Relaxed structures: P4/nmm CaHCl(001) on I4/mmm La2O2Te(102)

9 cells of CaHCl(001) on 2 of La2O2Te(102), with [120] along [010]; the film is strained by +2.1% and −4.7% in the plane and +2.0% along its normal. The learned potential PET-MAD placed the film on the substrate, for up to three pairs of terminations. DFT then relaxed up to 6 Å on each side of the interface, with the rest of the substrate held and the rest of the film rigid, and the same atoms of each slab alone.

The interface (54 Ca, 54 Cl, 54 H, 44 La, 44 O and 22 Te atoms), relaxed in r2SCAN+rVV10:
272
Lattice="-8.226 0 0 -4.113 -15.4434 0 0 0 53.76" pbc="T T F"
La -6.172 -1.971 6.989
La -2.059 -1.971 6.989
Te -8.226 -4.628 7.44
Te -4.113 -4.628 7.44
O -8.228 -1.03 7.371
O -4.115 -1.03 7.371
O -8.224 -8.489 7.567
O -4.111 -8.489 7.567
La -6.172 -7.511 8.089
La -2.058 -7.511 8.089
La -8.227 -10.581 8.668
La -4.114 -10.581 8.668
Te -10.289 -13.332 9.17
Te -6.176 -13.332 9.17
O -10.283 -9.546 9.227
O -6.17 -9.546 9.227
O -6.17 -1.776 9.205
O -2.057 -1.776 9.205
La -8.227 -0.706 9.746
La -4.114 -0.706 9.746
La -6.171 -3.901 10.326
La -2.058 -3.901 10.326
Te -8.227 -6.716 10.913
Te -4.114 -6.716 10.913
O -8.227 -2.824 10.928
O -4.114 -2.824 10.928
O -8.225 -10.548 10.968
O -4.112 -10.548 10.968
La -10.284 -9.551 11.628
La -6.171 -9.551 11.628
La -8.228 -12.69 12.029
La -4.115 -12.69 12.029
O -10.283 -11.636 12.666
O -6.17 -11.636 12.666
O -6.169 -3.915 12.666
O -2.057 -3.915 12.666
Te -6.17 -0.054 12.666
Te -2.057 -0.054 12.666
La -8.226 -2.903 13.302
La -4.113 -2.903 13.302
La -6.17 -6.022 13.769
La -2.056 -6.022 13.769
O -8.226 -12.732 14.406
O -4.113 -12.732 14.406
Te -8.226 -8.871 14.406
Te -4.113 -8.871 14.406
O -8.226 -5.01 14.406
O -4.113 -5.01 14.406
La -10.283 -11.72 15.043
La -6.169 -11.72 15.043
La -8.226 -14.839 15.51
La -4.113 -14.839 15.51
O -10.283 -13.827 16.147
O -6.169 -13.827 16.147
O -6.169 -6.105 16.147
O -2.056 -6.105 16.147
Te -6.17 -2.245 16.147
Te -2.057 -2.245 16.147
La -8.226 -5.094 16.783
La -4.113 -5.094 16.783
La -10.283 -8.213 17.25
La -6.17 -8.213 17.25
O -8.226 -14.923 17.887
O -4.113 -14.923 17.887
Te -8.226 -11.062 17.887
Te -4.113 -11.062 17.887
O -8.226 -7.201 17.887
O -4.113 -7.201 17.887
La -10.283 -13.911 18.524
La -6.169 -13.911 18.524
La -8.226 -1.586 18.991
La -4.113 -1.586 18.991
O -10.283 -8.296 19.628
O -6.169 -8.296 19.628
Te -6.17 -4.436 19.628
Te -2.057 -4.436 19.628
O -6.17 -0.575 19.628
O -2.057 -0.575 19.628
La -8.223 -7.253 20.274
La -4.112 -7.255 20.278
La -10.275 -10.393 20.696
La -6.158 -10.397 20.7
O -8.215 -9.399 21.348
Te -8.211 -13.19 21.365
Te -4.098 -13.216 21.428
O -4.105 -9.401 21.354
O -8.235 -1.67 21.367
O -4.127 -1.676 21.363
La -6.179 -0.617 21.97
La -2.072 -0.612 21.975
La -8.247 -3.82 22.542
La -4.127 -3.813 22.554
O -10.269 -10.411 23.113
O -6.145 -10.418 23.121
Te -2.056 -6.663 23.147
O -6.187 -2.741 23.08
O -2.078 -2.737 23.064
Te -6.161 -6.658 23.152
La -8.205 -9.374 23.652
La -4.099 -9.385 23.671
La -10.262 -12.44 24.249
La -6.159 -12.453 24.286
Te -8.332 -15.259 24.762
O -4.081 -11.469 24.838
O -8.197 -11.449 24.788
Te -4.249 -15.342 24.903
O -8.247 -3.503 24.873
O -4.13 -3.454 24.907
La -6.207 -2.579 25.302
La -2.076 -2.55 25.298
Cl -5.961 -12.836 27.852
Cl -9.205 -11.165 27.937
Cl -4.132 -9.401 27.883
Cl -7.361 -7.768 27.904
Cl -2.321 -5.964 27.961
Cl -5.548 -4.278 28.002
Cl -10.884 -14.625 28.1
Cl -8.664 -2.643 28.062
Cl -3.649 -1.123 28.083
Ca -8.444 -13.751 29.035
Ca -1.116 -0.007 28.989
Ca -3.439 -12.028 29.06
Ca -6.652 -10.316 29.067
Ca -9.856 -8.601 29.094
Ca -4.823 -6.902 29.091
Ca -8.032 -5.218 29.135
Ca -2.998 -3.517 29.295
Ca -6.162 -1.744 29.314
H -6.84 -14.615 30.367
H -4.368 -13.734 30.396
H -10.047 -12.877 30.422
H -7.547 -12.042 30.395
H -5.044 -11.172 30.399
H -10.77 -10.316 30.416
H -8.247 -9.471 30.419
H -5.733 -8.615 30.414
H -3.225 -7.753 30.43
H -8.936 -6.916 30.439
H -6.419 -6.062 30.436
H -3.93 -5.216 30.481
H -1.364 -4.364 30.502
H -7.104 -3.484 30.492
H -2.047 -1.767 30.481
H -7.818 -0.866 30.464
H -5.224 -0.032 30.48
H -4.593 -2.65 30.553
Ca -10.981 -14.591 31.734
Ca -5.956 -12.904 31.737
Ca -9.156 -11.194 31.735
Ca -4.134 -9.48 31.755
Ca -7.329 -7.773 31.766
Ca -2.302 -6.066 31.799
Ca -5.514 -4.348 31.832
Ca -8.698 -2.602 31.811
Ca -3.638 -0.875 31.788
Cl -8.469 -13.766 32.847
Cl -3.442 -12.05 32.847
Cl -6.641 -10.334 32.847
Cl -9.84 -8.618 32.847
Cl -4.813 -6.902 32.847
Cl -8.012 -5.186 32.847
Cl -2.985 -3.47 32.847
Cl -6.184 -1.754 32.847
Cl -1.157 -0.038 32.847
Cl -10.985 -14.623 34.945
Cl -5.958 -12.907 34.945
Cl -9.157 -11.191 34.945
Cl -4.13 -9.475 34.945
Cl -7.329 -7.759 34.945
Cl -2.302 -6.043 34.945
Cl -5.501 -4.327 34.945
Cl -8.7 -2.611 34.945
Cl -3.673 -0.895 34.945
Ca -8.472 -13.766 36.026
Ca -3.445 -12.05 36.026
Ca -6.644 -10.334 36.026
Ca -9.843 -8.618 36.026
Ca -4.816 -6.902 36.026
Ca -8.015 -5.187 36.026
Ca -2.988 -3.471 36.026
Ca -6.187 -1.755 36.026
Ca -1.16 -0.039 36.026
H -6.871 -14.625 37.369
H -4.357 -13.767 37.365
H -10.07 -12.909 37.369
H -7.556 -12.051 37.365
H -5.043 -11.193 37.369
H -10.755 -10.335 37.365
H -8.242 -9.477 37.369
H -5.728 -8.619 37.365
H -3.215 -7.761 37.369
H -8.927 -6.903 37.365
H -6.414 -6.045 37.369
H -3.9 -5.187 37.365
H -1.387 -4.329 37.369
H -7.099 -3.471 37.365
H -4.586 -2.613 37.369
H -2.072 -1.755 37.365
H -7.785 -0.897 37.369
H -5.271 -0.039 37.365
Ca -10.984 -14.624 38.707
Ca -5.957 -12.908 38.707
Ca -9.156 -11.192 38.707
Ca -4.13 -9.476 38.707
Ca -7.328 -7.76 38.707
Ca -2.301 -6.044 38.707
Ca -5.5 -4.328 38.707
Ca -8.699 -2.612 38.707
Ca -3.672 -0.896 38.707
Cl -8.469 -13.766 39.788
Cl -3.442 -12.05 39.788
Cl -6.641 -10.334 39.788
Cl -9.84 -8.618 39.788
Cl -4.813 -6.902 39.788
Cl -8.012 -5.186 39.788
Cl -2.985 -3.47 39.788
Cl -6.184 -1.754 39.788
Cl -1.157 -0.038 39.788
Cl -10.985 -14.623 41.886
Cl -5.958 -12.907 41.886
Cl -9.157 -11.191 41.886
Cl -4.13 -9.475 41.886
Cl -7.329 -7.759 41.886
Cl -2.302 -6.043 41.886
Cl -5.501 -4.327 41.886
Cl -8.7 -2.611 41.886
Cl -3.673 -0.895 41.886
Ca -8.478 -13.765 42.964
Ca -3.451 -12.049 42.964
Ca -6.65 -10.333 42.964
Ca -9.849 -8.617 42.964
Ca -4.822 -6.901 42.964
Ca -8.021 -5.186 42.964
Ca -2.994 -3.47 42.964
Ca -6.193 -1.754 42.964
Ca -1.166 -0.038 42.964
H -6.876 -14.622 44.3
H -4.36 -13.761 44.297
H -10.075 -12.906 44.3
H -7.559 -12.045 44.297
H -5.048 -11.19 44.3
H -10.758 -10.329 44.297
H -8.247 -9.474 44.3
H -5.731 -8.613 44.297
H -3.22 -7.758 44.3
H -8.93 -6.897 44.297
H -6.419 -6.042 44.3
H -3.903 -5.181 44.297
H -1.392 -4.326 44.3
H -7.102 -3.465 44.297
H -4.591 -2.61 44.3
H -2.075 -1.749 44.297
H -7.79 -0.894 44.3
H -5.274 -0.033 44.297
Ca -10.986 -14.617 45.621
Ca -5.959 -12.901 45.621
Ca -9.158 -11.185 45.621
Ca -4.131 -9.469 45.621
Ca -7.33 -7.753 45.621
Ca -2.303 -6.037 45.621
Ca -5.502 -4.321 45.621
Ca -8.701 -2.605 45.621
Ca -3.674 -0.889 45.621
Cl -8.471 -13.755 46.793
Cl -3.444 -12.039 46.793
Cl -6.643 -10.323 46.793
Cl -9.842 -8.608 46.793
Cl -4.815 -6.892 46.793
Cl -8.014 -5.176 46.793
Cl -2.987 -3.46 46.793
Cl -6.186 -1.744 46.793
Cl -1.159 -0.028 46.793

The strained slab of P4/nmm CaHCl(001) alone (54 Ca, 54 Cl and 54 H atoms), relaxed in r2SCAN+rVV10:
162
Lattice="-8.226 0 0 -4.113 -15.4434 0 0 0 32" pbc="T T F"
Cl -10.986 -14.616 6.576
Cl -5.958 -12.899 6.575
Cl -9.159 -11.184 6.576
Cl -4.13 -9.468 6.577
Cl -7.33 -7.752 6.578
Cl -2.302 -6.034 6.574
Cl -5.5 -4.319 6.575
Cl -8.701 -2.603 6.574
Cl -3.674 -0.887 6.577
Ca -8.475 -13.76 7.749
Ca -3.446 -12.041 7.746
Ca -6.646 -10.328 7.744
Ca -9.845 -8.611 7.746
Ca -4.816 -6.894 7.745
Ca -8.017 -5.178 7.744
Ca -2.99 -3.461 7.744
Ca -6.189 -1.746 7.744
Ca -1.162 -0.029 7.747
H -6.877 -14.617 9.07
H -4.361 -13.764 9.07
H -10.075 -12.902 9.074
H -7.56 -12.046 9.069
H -5.046 -11.186 9.072
H -10.757 -10.331 9.069
H -8.245 -9.471 9.072
H -5.732 -8.612 9.068
H -3.219 -7.755 9.072
H -8.93 -6.898 9.068
H -6.417 -6.04 9.069
H -3.903 -5.184 9.069
H -1.39 -4.321 9.07
H -7.1 -3.465 9.067
H -4.589 -2.607 9.072
H -2.074 -1.749 9.068
H -7.789 -0.89 9.069
H -5.274 -0.035 9.071
Ca -10.986 -14.62 10.404
Ca -5.959 -12.904 10.402
Ca -9.158 -11.188 10.403
Ca -4.132 -9.472 10.404
Ca -7.33 -7.755 10.401
Ca -2.303 -6.041 10.404
Ca -5.502 -4.324 10.402
Ca -8.7 -2.607 10.4
Ca -3.674 -0.894 10.403
Cl -8.473 -13.764 11.481
Cl -3.446 -12.048 11.481
Cl -6.645 -10.332 11.481
Cl -9.844 -8.616 11.481
Cl -4.817 -6.9 11.481
Cl -8.016 -5.184 11.481
Cl -2.989 -3.468 11.481
Cl -6.188 -1.752 11.481
Cl -1.161 -0.036 11.481
Cl -10.989 -14.62 13.578
Cl -5.962 -12.904 13.578
Cl -9.161 -11.188 13.578
Cl -4.134 -9.472 13.578
Cl -7.333 -7.757 13.578
Cl -2.306 -6.041 13.578
Cl -5.505 -4.325 13.578
Cl -8.704 -2.609 13.578
Cl -3.677 -0.893 13.578
Ca -8.475 -13.764 14.66
Ca -3.448 -12.048 14.66
Ca -6.647 -10.332 14.66
Ca -9.846 -8.616 14.66
Ca -4.819 -6.9 14.66
Ca -8.018 -5.184 14.66
Ca -2.991 -3.469 14.66
Ca -6.19 -1.752 14.66
Ca -1.163 -0.037 14.66
H -6.875 -14.623 16.003
H -4.361 -13.764 15.998
H -10.074 -12.907 16.003
H -7.56 -12.049 15.998
H -5.046 -11.191 16.003
H -10.759 -10.333 15.998
H -8.246 -9.475 16.003
H -5.732 -8.617 15.998
H -3.218 -7.759 16.003
H -8.931 -6.901 15.998
H -6.417 -6.043 16.003
H -3.904 -5.185 15.998
H -1.391 -4.327 16.003
H -7.103 -3.469 15.998
H -4.59 -2.611 16.003
H -2.076 -1.753 15.998
H -7.789 -0.895 16.003
H -5.275 -0.037 15.998
Ca -10.988 -14.621 17.34
Ca -5.961 -12.906 17.34
Ca -9.16 -11.19 17.34
Ca -4.133 -9.474 17.34
Ca -7.332 -7.758 17.34
Ca -2.305 -6.042 17.34
Ca -5.504 -4.326 17.34
Ca -8.703 -2.61 17.34
Ca -3.676 -0.894 17.34
Cl -8.473 -13.764 18.422
Cl -3.446 -12.048 18.422
Cl -6.645 -10.332 18.422
Cl -9.844 -8.616 18.422
Cl -4.817 -6.9 18.422
Cl -8.016 -5.184 18.422
Cl -2.989 -3.468 18.422
Cl -6.188 -1.752 18.422
Cl -1.161 -0.036 18.422
Cl -10.989 -14.62 20.519
Cl -5.962 -12.904 20.519
Cl -9.161 -11.188 20.519
Cl -4.134 -9.472 20.519
Cl -7.333 -7.757 20.519
Cl -2.306 -6.041 20.519
Cl -5.505 -4.325 20.519
Cl -8.704 -2.609 20.519
Cl -3.677 -0.893 20.519
Ca -8.481 -13.763 21.597
Ca -3.454 -12.047 21.597
Ca -6.653 -10.331 21.597
Ca -9.852 -8.615 21.597
Ca -4.825 -6.899 21.597
Ca -8.024 -5.183 21.597
Ca -2.997 -3.467 21.597
Ca -6.196 -1.751 21.597
Ca -1.169 -0.035 21.597
H -6.88 -14.62 22.933
H -4.364 -13.758 22.93
H -10.079 -12.904 22.933
H -7.563 -12.043 22.93
H -5.052 -11.188 22.933
H -10.762 -10.326 22.93
H -8.251 -9.472 22.933
H -5.735 -8.611 22.93
H -3.224 -7.756 22.933
H -8.934 -6.895 22.93
H -6.423 -6.04 22.933
H -3.907 -5.179 22.93
H -1.396 -4.324 22.933
H -7.106 -3.463 22.93
H -4.595 -2.608 22.933
H -2.079 -1.747 22.93
H -7.794 -0.892 22.933
H -5.278 -0.031 22.93
Ca -10.989 -14.615 24.255
Ca -5.963 -12.899 24.255
Ca -9.161 -11.183 24.255
Ca -4.135 -9.467 24.255
Ca -7.333 -7.751 24.255
Ca -2.306 -6.035 24.255
Ca -5.505 -4.319 24.255
Ca -8.704 -2.603 24.255
Ca -3.678 -0.887 24.255
Cl -8.475 -13.753 25.426
Cl -3.447 -12.037 25.426
Cl -6.646 -10.321 25.426
Cl -9.846 -8.605 25.426
Cl -4.819 -6.889 25.426
Cl -8.018 -5.173 25.426
Cl -2.99 -3.458 25.426
Cl -6.19 -1.742 25.426
Cl -1.162 -0.026 25.426
